Relaxed structures from a DFT study of the coincidence interface of C54 TiSi2(001) with Ta-terminated WC-type TaN(0001)

They can include metastable forms and reference structures, such as a clean host or a free molecule. Learned potentials proposed many of the starting structures, and made any amorphous part.

A slab (N57Si56Ta76Ti28), relaxed in r2SCAN with the first 38 atoms held:
217
Lattice="11.873 4.1324 0 2.3153 12.3972 0 0 0 30.5142" pbc="T T F"
N 0 0 23.072
N 4.496 2.175 23.072
N 1.615 2.392 23.072
N 8.992 4.35 23.072
N 6.111 4.567 23.072
N 3.231 4.785 23.072
N 10.608 6.742 23.072
N 7.727 6.96 23.072
N 4.846 7.177 23.072
N 1.965 7.395 23.072
N 12.223 9.135 23.072
N 9.342 9.352 23.072
N 6.461 9.57 23.072
N 3.581 9.787 23.072
N 10.958 11.745 23.072
N 8.077 11.962 23.072
N 5.196 12.18 23.072
N 12.573 14.137 23.072
N 9.692 14.355 23.072
Ta 2.997 1.45 24.514
Ta 7.494 3.625 24.514
Ta 4.613 3.842 24.514
Ta 1.732 4.06 24.514
Ta 11.99 5.8 24.514
Ta 9.109 6.017 24.514
Ta 6.228 6.235 24.514
Ta 3.347 6.452 24.514
Ta 10.724 8.41 24.514
Ta 7.843 8.627 24.514
Ta 4.963 8.845 24.514
Ta 2.082 9.062 24.514
Ta 12.34 10.802 24.514
Ta 9.459 11.02 24.514
Ta 6.578 11.237 24.514
Ta 3.697 11.455 24.514
Ta 11.074 13.412 24.514
Ta 8.193 13.63 24.514
Ta 12.69 15.805 24.514
Si 1 3.248 7.025
Si 5.694 3.219 7.038
Si 3.513 4.469 7.034
Si 8.205 4.456 7.034
Ti 10.544 5.913 6.973
Si 3.629 7.121 7.044
Si 10.657 8.62 6.955
Si 5.59 8.73 6.96
Ti 3.317 10.03 7.031
Ti 8.208 10.053 7.026
Si 10.732 11.287 7.022
Si 5.93 11.35 6.959
Si 12.669 12.945 7.019
Si 7.891 12.962 7.043
Si 12.742 15.605 6.96
Si 0.831 0.407 7.053
Ti 3.319 1.788 7.063
Ti 1.152 5.935 7.061
Ti 5.888 5.904 7.064
Si 8.382 7.281 7.053
Ti 10.371 14.158 7.063
Ti 6.976 7.982 9.042
Ti 4.553 12.107 9.044
Ti 9.32 12.13 9.05
Ti 2.207 7.964 9.053
Si 4.593 9.332 9.113
Si 9.409 9.349 9.105
Si 2.12 10.741 9.105
Si 6.933 10.753 9.108
Si 2.15 2.491 9.204
Si 6.907 2.492 9.214
Ti 9.355 3.837 9.222
Si 2.3 5.203 9.21
Si 7.059 5.208 9.206
Si 11.754 5.306 9.166
Si 4.598 6.55 9.211
Si 9.335 6.521 9.168
Ti 11.73 7.993 9.218
Si 11.725 10.707 9.166
Si 6.926 13.541 9.208
Si 11.673 13.517 9.164
Ti 4.603 3.845 9.267
Si 2.322 1.052 11.24
Si 6.892 6.646 11.241
Ti 9.36 7.959 11.24
Si 2.268 9.364 11.203
Si 6.954 9.382 11.185
Si 4.588 10.707 11.181
Si 9.254 10.727 11.196
Ti 14.042 16.262 11.237
Si 2.133 6.612 11.304
Ti 4.561 7.983 11.338
Si 11.712 9.415 11.342
Ti 6.967 12.106 11.329
Ti 11.702 12.114 11.259
Si 9.399 13.478 11.305
Si 11.676 14.817 11.343
Si 4.575 2.431 11.398
Ti 7.018 3.849 11.437
Ti 2.201 3.85 11.438
Si 9.409 5.203 11.407
Si 4.649 5.262 11.388
Si 11.682 6.621 11.394
Si 8.026 8.619 13.149
Si 3.504 11.471 13.144
Ti 1.215 1.759 13.367
Ti 3.261 5.718 13.426
Ti 8.005 5.974 13.375
Ti 10.302 9.936 13.367
Ti 5.773 10.042 13.364
Si 12.92 11.608 13.438
Si 10.473 12.597 13.449
Ti 13.061 14.259 13.367
Ti 8.29 14.379 13.43
Si 3.491 3.068 13.577
Si 8.531 3.092 13.599
Si 5.741 4.633 13.588
Si 10.833 4.596 13.588
Si 10.343 7.165 13.595
Si 5.712 7.441 13.61
Si 3.434 8.553 13.629
Si 12.561 8.814 13.624
Si 8.091 11.566 13.64
Si 5.807 12.658 13.596
Ta 7.843 8.631 15.706
Ta 3.69 11.451 15.693
Ta 3.007 1.483 15.797
Ta 7.4 3.65 15.831
Ta 4.608 3.85 15.817
Ta 1.807 4.033 15.833
Ta 11.96 5.782 15.829
Ta 9.136 6.04 15.826
Ta 6.211 6.213 15.814
Ta 10.776 8.428 15.821
Ta 2.044 9.02 15.821
Ta 12.379 10.747 15.786
Ta 9.498 11.05 15.819
Ta 11.048 13.474 15.778
Ta 12.618 15.777 15.812
Ta 3.363 6.494 15.938
Ta 4.965 8.853 15.858
Ta 6.564 11.237 15.859
Ta 8.172 13.57 15.92
N 9.352 9.356 17.249
N 4.492 2.178 17.309
N 1.609 2.378 17.289
N 8.965 4.351 17.286
N 6.094 4.578 17.315
N 3.243 4.795 17.323
N 10.608 6.762 17.3
N 7.734 6.967 17.255
N 4.874 7.186 17.329
N 1.949 7.394 17.321
N 12.264 9.119 17.292
N 6.471 9.567 17.276
N 3.568 9.794 17.271
N 10.972 11.753 17.269
N 8.079 11.931 17.326
N 5.178 12.183 17.265
N 12.568 14.13 17.284
N 9.683 14.362 17.295
N 14.173 16.513 17.251
Ta 2.991 1.444 18.726
Ta 7.49 3.626 18.731
Ta 4.609 3.842 18.743
Ta 1.734 4.053 18.735
Ta 11.984 5.796 18.72
Ta 9.107 6.022 18.722
Ta 6.234 6.243 18.735
Ta 10.729 8.41 18.723
Ta 7.851 8.628 18.704
Ta 4.965 8.85 18.732
Ta 2.078 9.066 18.728
Ta 12.34 10.803 18.727
Ta 9.462 11.013 18.724
Ta 6.576 11.232 18.731
Ta 3.688 11.454 18.701
Ta 11.071 13.409 18.721
Ta 8.19 13.625 18.746
Ta 12.68 15.805 18.717
Ta 3.35 6.456 18.754
N 4.493 2.172 20.185
N 1.612 2.388 20.179
N 8.991 4.351 20.176
N 6.112 4.569 20.184
N 3.231 4.784 20.191
N 10.607 6.742 20.175
N 7.731 6.965 20.175
N 4.851 7.182 20.188
N 1.963 7.397 20.185
N 12.224 9.134 20.179
N 9.343 9.35 20.173
N 6.465 9.569 20.176
N 3.579 9.793 20.173
N 10.959 11.744 20.176
N 8.077 11.957 20.183
N 5.189 12.177 20.172
N 12.57 14.138 20.174
N 9.693 14.354 20.183
N 14.186 16.527 20.168
Ta 2.994 1.448 21.633
Ta 7.493 3.625 21.635
Ta 4.612 3.842 21.639
Ta 1.73 4.058 21.636
Ta 11.987 5.798 21.631
Ta 9.108 6.018 21.631
Ta 6.229 6.236 21.636
Ta 3.347 6.454 21.641
Ta 10.723 8.409 21.631
Ta 7.844 8.628 21.628
Ta 4.962 8.847 21.634
Ta 2.08 9.064 21.633
Ta 12.338 10.802 21.634
Ta 9.459 11.018 21.632
Ta 6.576 11.236 21.633
Ta 3.694 11.455 21.627
Ta 11.073 13.412 21.632
Ta 8.192 13.628 21.638
Ta 12.688 15.805 21.63

A slab (N57Si56Ta76Ti28), relaxed in r2SCAN with the first 38 atoms held:
217
Lattice="11.873 4.1324 0 2.3153 12.3972 0 0 0 30.5142" pbc="T T F"
N 0 0 23.072
N 4.496 2.175 23.072
N 1.615 2.392 23.072
N 8.992 4.35 23.072
N 6.111 4.567 23.072
N 3.231 4.785 23.072
N 10.608 6.742 23.072
N 7.727 6.96 23.072
N 4.846 7.177 23.072
N 1.965 7.395 23.072
N 12.223 9.135 23.072
N 9.342 9.352 23.072
N 6.461 9.57 23.072
N 3.581 9.787 23.072
N 10.958 11.745 23.072
N 8.077 11.962 23.072
N 5.196 12.18 23.072
N 12.573 14.137 23.072
N 9.692 14.355 23.072
Ta 2.997 1.45 24.514
Ta 7.494 3.625 24.514
Ta 4.613 3.842 24.514
Ta 1.732 4.06 24.514
Ta 11.99 5.8 24.514
Ta 9.109 6.017 24.514
Ta 6.228 6.235 24.514
Ta 3.347 6.452 24.514
Ta 10.724 8.41 24.514
Ta 7.843 8.627 24.514
Ta 4.963 8.845 24.514
Ta 2.082 9.062 24.514
Ta 12.34 10.802 24.514
Ta 9.459 11.02 24.514
Ta 6.578 11.237 24.514
Ta 3.697 11.455 24.514
Ta 11.074 13.412 24.514
Ta 8.193 13.63 24.514
Ta 12.69 15.805 24.514
Si 10.995 9.509 6.923
Si 13.379 13.652 6.948
Si 1.177 1.395 7.003
Si 11.119 3.879 7.027
Si 1.353 4.068 6.96
Si 6.101 4.053 6.957
Si 8.233 5.536 7.044
Ti 1.533 6.781 6.983
Ti 10.786 6.784 7.004
Si 8.339 8.2 6.974
Si 6.16 9.49 7.034
Ti 8.574 10.914 7
Si 11.174 12.233 6.977
Si 8.274 13.808 7.031
Ti 10.867 15.065 7.037
Ti 3.674 2.572 7.072
Si 3.718 5.231 7.056
Ti 5.986 6.788 7.053
Si 3.784 8.346 7.055
Ti 3.87 10.995 7.098
Si 6.344 12.175 7.057
Ti 9.678 4.708 9.025
Ti 9.73 13.003 8.997
Si 7.265 3.366 9.09
Si 12.049 6.108 9.138
Si 9.617 7.463 9.1
Ti 12.059 8.833 9.14
Si 9.785 10.255 9.073
Si 12.093 11.529 9.107
Ti 4.913 12.992 9.075
Si 12.122 14.364 9.079
Si 4.988 2.002 9.21
Si 2.501 3.334 9.179
Ti 4.951 4.707 9.202
Si 2.65 6.114 9.184
Si 7.3 6.133 9.207
Si 4.87 7.464 9.244
Ti 2.577 8.853 9.224
Ti 7.33 8.872 9.227
Si 5.028 10.232 9.232
Si 2.54 11.611 9.202
Si 7.337 11.576 9.191
Si 9.739 6.102 11.235
Si 12.057 7.457 11.244
Ti 9.643 8.886 11.195
Si 9.655 11.627 11.196
Ti 12.133 12.962 11.186
Si 9.71 14.364 11.178
Si 11.986 15.723 11.244
Ti 0.202 0.628 11.335
Si 2.661 1.964 11.302
Ti 2.566 4.722 11.35
Ti 7.349 4.681 11.331
Si 7.261 7.441 11.335
Si 12.113 10.22 11.27
Si 2.617 10.287 11.323
Si 4.869 11.678 11.311
Ti 7.323 12.98 11.347
Si 4.901 3.324 11.379
Si 5.018 6.061 11.365
Si 2.527 7.449 11.388
Ti 4.94 8.864 11.445
Si 7.367 10.254 11.387
Si 10.849 13.581 13.132
Si 10.893 8.266 13.167
Ti 10.869 10.934 13.339
Ti 6.314 2.56 13.411
Ti 1.327 2.707 13.406
Ti 8.54 6.869 13.367
Ti 3.908 6.973 13.44
Ti 5.978 10.812 13.4
Ti 13.206 14.969 13.363
Si 6.163 5.196 13.523
Si 8.653 9.557 13.508
Si 13.056 12.316 13.528
Si 3.702 12.483 13.505
Si 6.311 13.542 13.546
Si 8.662 4.13 13.616
Si 3.565 4.254 13.578
Si 10.803 5.318 13.615
Si 1.366 5.443 13.619
Si 6.308 8.093 13.601
Si 3.588 9.672 13.608
Si 8.46 12.22 13.632
Ta 10.751 8.39 15.706
Ta 11.046 13.429 15.7
Ta 2.941 1.408 15.801
Ta 4.64 3.877 15.806
Ta 9.132 5.99 15.848
Ta 6.227 6.33 15.789
Ta 7.825 8.625 15.788
Ta 4.941 8.85 15.813
Ta 2.096 9.066 15.792
Ta 12.353 10.829 15.778
Ta 9.438 11 15.796
Ta 3.695 11.376 15.796
Ta 7.45 3.66 15.863
Ta 1.752 4.035 15.881
Ta 12.028 5.768 15.854
Ta 3.319 6.392 15.922
Ta 6.613 11.274 15.905
Ta 8.153 13.655 15.865
Ta 12.651 15.836 15.854
N 10.953 11.746 17.237
N 4.478 2.184 17.293
N 1.62 2.39 17.315
N 8.977 4.347 17.321
N 6.106 4.602 17.299
N 3.242 4.76 17.336
N 10.628 6.744 17.278
N 7.742 6.964 17.281
N 4.836 7.182 17.301
N 1.956 7.407 17.299
N 12.222 9.136 17.269
N 9.351 9.342 17.251
N 6.459 9.57 17.291
N 3.583 9.769 17.297
N 8.101 11.976 17.316
N 5.185 12.174 17.3
N 2.32 12.371 17.298
N 12.558 14.137 17.253
N 9.689 14.361 17.269
Ta 2.998 1.447 18.734
Ta 7.491 3.629 18.734
Ta 4.612 3.842 18.738
Ta 1.729 4.058 18.742
Ta 11.988 5.792 18.734
Ta 9.112 6.02 18.731
Ta 6.229 6.241 18.729
Ta 3.344 6.454 18.746
Ta 10.726 8.41 18.704
Ta 7.848 8.628 18.717
Ta 4.964 8.842 18.728
Ta 2.072 9.06 18.721
Ta 12.334 10.804 18.713
Ta 9.464 11.021 18.715
Ta 6.581 11.236 18.739
Ta 3.694 11.449 18.731
Ta 11.071 13.412 18.699
Ta 8.196 13.632 18.734
Ta 12.684 15.798 18.731
N 4.495 2.176 20.184
N 1.614 2.39 20.185
N 8.992 4.35 20.182
N 6.111 4.572 20.183
N 3.23 4.784 20.189
N 10.609 6.745 20.175
N 7.729 6.963 20.177
N 4.847 7.179 20.185
N 1.959 7.396 20.178
N 12.217 9.137 20.172
N 9.346 9.351 20.167
N 6.464 9.569 20.18
N 3.578 9.784 20.178
N 10.957 11.746 20.167
N 8.081 11.961 20.18
N 5.195 12.177 20.183
N 2.315 12.393 20.182
N 12.568 14.133 20.173
N 9.695 14.353 20.177
Ta 2.996 1.449 21.636
Ta 7.493 3.625 21.635
Ta 4.612 3.843 21.638
Ta 1.729 4.06 21.637
Ta 11.988 5.799 21.635
Ta 9.109 6.018 21.634
Ta 6.228 6.236 21.635
Ta 3.345 6.453 21.638
Ta 10.723 8.41 21.628
Ta 7.845 8.628 21.63
Ta 4.962 8.845 21.635
Ta 2.079 9.062 21.632
Ta 12.336 10.802 21.629
Ta 9.46 11.019 21.629
Ta 6.578 11.236 21.636
Ta 3.696 11.453 21.635
Ta 11.073 13.411 21.627
Ta 8.194 13.629 21.635
Ta 12.688 15.803 21.634

A periodic cell (N57Si84Ta76Ti42), relaxed in r2SCAN with the first 259 atoms held:
259
Lattice="11.873 4.1324 -0.0076 2.3153 12.3972 0.0067 0.4558 0.3037 24.1684" pbc="T T T"
Si 2.211 9.549 1.233
Ti 2.332 12.211 1.298
Si 4.59 10.618 1.035
Si 9.254 13.651 1.04
Si 4.654 2.365 1.096
Si 4.646 5.151 1.114
Si 9.677 5.184 1.083
Si 6.914 6.719 1.096
Si 11.966 6.687 1.093
Si 1.862 6.778 1.059
Si 11.534 9.243 1.084
Si 6.886 9.517 1.071
Ti 4.449 7.797 1.25
Si 11.642 14.684 1.217
Ti 2.358 3.856 1.315
Ti 7.105 4.066 1.255
Ti 9.185 8.05 1.292
Ti 11.47 12.011 1.302
Ti 6.93 12.13 1.291
Si 2.337 1.17 1.516
Si 9.191 10.695 1.513
Ti 8.181 5.931 3.25
Si 8.249 3.189 3.346
Si 5.745 4.526 3.33
Si 0.97 4.556 3.334
Ti 3.358 5.926 3.258
Si 5.795 7.331 3.327
Si 10.566 7.309 3.307
Si 3.29 8.664 3.338
Ti 5.721 10.056 3.325
Ti 1.024 1.828 3.437
Si 3.485 3.16 3.427
Si 10.538 4.512 3.35
Si 8.051 8.705 3.399
Ti 10.511 10.036 3.433
Si 3.423 11.458 3.42
Si 12.858 11.48 3.363
Si 10.43 12.803 3.445
Ti 8.13 14.204 3.36
Ti 12.865 14.196 3.411
Si 8.099 11.479 3.463
Si 5.761 12.794 3.468
Si 1.007 0.404 5.522
Si 1.07 3.224 5.545
Si 5.834 3.212 5.519
Si 3.353 4.555 5.5
Si 8.114 4.554 5.475
Ti 5.767 5.923 5.486
Ti 10.536 5.93 5.478
Si 3.421 7.298 5.471
Si 8.188 7.301 5.462
Si 5.695 8.649 5.468
Si 10.47 8.635 5.527
Ti 3.361 10.038 5.503
Ti 8.111 10.054 5.535
Ti 12.878 10.058 5.499
Si 5.763 11.419 5.52
Si 10.512 11.451 5.536
Si 8.074 12.835 5.549
Si 12.834 12.805 5.521
Ti 10.48 14.227 5.527
Si 12.885 15.59 5.521
Ti 3.414 1.808 5.567
Ti 9.348 3.868 7.649
Si 11.758 5.29 7.624
Si 4.516 6.578 7.636
Si 9.284 6.568 7.607
Ti 2.188 7.964 7.626
Ti 6.938 7.983 7.585
Si 4.591 9.349 7.606
Si 9.347 9.383 7.631
Si 2.154 10.736 7.617
Si 11.657 10.732 7.636
Si 6.904 10.765 7.631
Ti 4.558 12.135 7.618
Si 11.707 13.516 7.629
Si 2.164 2.494 7.691
Si 6.928 2.493 7.684
Ti 4.581 3.862 7.666
Si 2.236 5.237 7.676
Si 6.997 5.241 7.652
Ti 11.69 7.997 7.672
Ti 9.306 12.153 7.651
Si 6.972 13.538 7.683
Si 6.869 6.634 9.726
Ti 9.333 7.96 9.719
Si 2.237 9.385 9.714
Si 6.916 9.394 9.685
Si 4.579 10.708 9.688
Si 9.245 10.729 9.727
Ti 11.683 12.13 9.742
Ti 14.033 16.283 9.716
Si 2.303 1.088 9.754
Si 4.572 2.465 9.836
Si 9.389 5.234 9.831
Si 4.621 5.269 9.81
Si 2.11 6.602 9.805
Si 11.667 6.613 9.835
Ti 4.539 7.983 9.807
Si 11.679 9.417 9.803
Ti 6.948 12.13 9.821
Si 9.383 13.523 9.817
Si 11.673 14.847 9.789
Ti 2.18 3.865 9.904
Ti 7.002 3.871 9.893
Si 8.013 8.622 11.637
Si 3.475 11.495 11.638
Ti 8.002 5.98 11.845
Ti 1.177 1.786 11.854
Ti 3.274 5.728 11.894
Ti 10.29 9.942 11.862
Ti 5.754 10.058 11.862
Si 12.902 11.614 11.923
Si 10.458 12.616 11.935
Ti 13.025 14.275 11.85
Ti 8.247 14.395 11.913
Si 3.466 3.08 12.044
Si 8.499 3.117 12.064
Si 5.732 4.646 12.052
Si 10.789 4.617 12.061
Si 10.351 7.174 12.069
Si 5.699 7.443 12.07
Si 3.41 8.551 12.105
Si 12.556 8.838 12.091
Si 8.073 11.584 12.124
Si 5.781 12.69 12.069
Ta 7.821 8.652 14.183
Ta 3.666 11.471 14.177
Ta 2.984 1.502 14.279
Ta 7.378 3.669 14.306
Ta 4.585 3.867 14.29
Ta 1.783 4.047 14.314
Ta 11.935 5.8 14.314
Ta 9.114 6.059 14.304
Ta 6.187 6.231 14.286
Ta 10.752 8.444 14.304
Ta 4.941 8.869 14.329
Ta 2.02 9.038 14.3
Ta 12.352 10.764 14.271
Ta 9.475 11.071 14.304
Ta 6.54 11.258 14.339
Ta 11.026 13.495 14.261
Ta 12.594 15.797 14.292
Ta 3.334 6.511 14.41
Ta 8.15 13.589 14.401
N 7.71 6.985 15.731
N 9.33 9.376 15.731
N 3.544 9.814 15.748
N 5.154 12.204 15.748
N 14.148 16.532 15.735
N 4.467 2.196 15.79
N 1.585 2.396 15.773
N 8.941 4.369 15.764
N 6.068 4.595 15.788
N 3.219 4.811 15.802
N 10.584 6.78 15.783
N 4.848 7.202 15.801
N 1.924 7.413 15.801
N 12.239 9.136 15.776
N 6.448 9.588 15.751
N 10.948 11.772 15.755
N 8.056 11.95 15.808
N 12.545 14.149 15.765
N 9.659 14.379 15.776
Ta 2.965 1.463 17.215
Ta 7.466 3.644 17.206
Ta 4.583 3.858 17.223
Ta 1.71 4.07 17.22
Ta 11.96 5.815 17.207
Ta 9.083 6.04 17.199
Ta 6.209 6.261 17.206
Ta 3.325 6.473 17.23
Ta 10.705 8.429 17.207
Ta 7.828 8.648 17.18
Ta 4.941 8.869 17.201
Ta 2.055 9.084 17.207
Ta 12.317 10.821 17.212
Ta 9.44 11.033 17.213
Ta 6.552 11.253 17.21
Ta 3.664 11.474 17.182
Ta 11.048 13.427 17.205
Ta 8.166 13.643 17.228
Ta 12.656 15.823 17.199
N 7.706 6.985 18.649
N 6.445 9.591 18.647
N 3.553 9.813 18.646
N 4.463 2.189 18.675
N 1.587 2.404 18.672
N 8.967 4.369 18.651
N 6.085 4.586 18.658
N 3.205 4.799 18.672
N 10.582 6.762 18.658
N 4.827 7.199 18.656
N 1.942 7.415 18.666
N 12.201 9.153 18.665
N 9.322 9.374 18.658
N 10.937 11.761 18.664
N 8.057 11.975 18.667
N 5.164 12.201 18.658
N 12.548 14.156 18.658
N 9.669 14.368 18.661
N 14.159 16.546 18.652
Ta 2.963 1.466 20.137
Ta 7.467 3.64 20.096
Ta 4.583 3.855 20.122
Ta 1.703 4.074 20.123
Ta 11.955 5.818 20.117
Ta 9.081 6.038 20.104
Ta 6.202 6.254 20.099
Ta 3.327 6.466 20.114
Ta 10.699 8.432 20.114
Ta 7.826 8.655 20.098
Ta 4.942 8.869 20.085
Ta 2.058 9.083 20.111
Ta 12.321 10.821 20.118
Ta 9.443 11.038 20.135
Ta 6.555 11.26 20.106
Ta 3.668 11.477 20.102
Ta 11.054 13.424 20.114
Ta 8.167 13.642 20.115
Ta 12.662 15.821 20.111
N 8.96 4.377 21.541
N 6.085 4.59 21.536
N 10.556 6.762 21.549
N 7.686 6.989 21.525
N 4.837 7.207 21.52
N 12.201 9.172 21.539
N 6.466 9.595 21.509
N 3.54 9.807 21.515
N 9.671 14.342 21.517
N 14.159 16.542 21.549
N 4.454 2.196 21.579
N 1.575 2.393 21.587
N 3.201 4.788 21.558
N 1.982 7.398 21.55
N 9.325 9.377 21.581
N 10.945 11.767 21.591
N 8.063 11.978 21.565
N 5.159 12.203 21.565
N 12.563 14.166 21.567
Ta 7.452 3.585 22.923
Ta 4.952 8.907 22.904
Ta 1.677 4.059 23.014
Ta 11.893 5.793 23.024
Ta 8.993 6.063 23.009
Ta 6.201 6.26 23.031
Ta 3.402 6.442 23.014
Ta 10.73 8.451 23.008
Ta 7.803 8.623 23.024
Ta 12.369 10.837 23.019
Ta 6.556 11.261 22.982
Ta 3.634 11.432 23.012
Ta 11.091 13.462 23.022
Ta 8.157 13.649 22.986
Ta 2.965 1.464 23.143
Ta 4.6 3.892 23.051
Ta 2.095 9.028 23.051
Ta 9.436 11.041 23.135
Ta 12.641 15.888 23.056
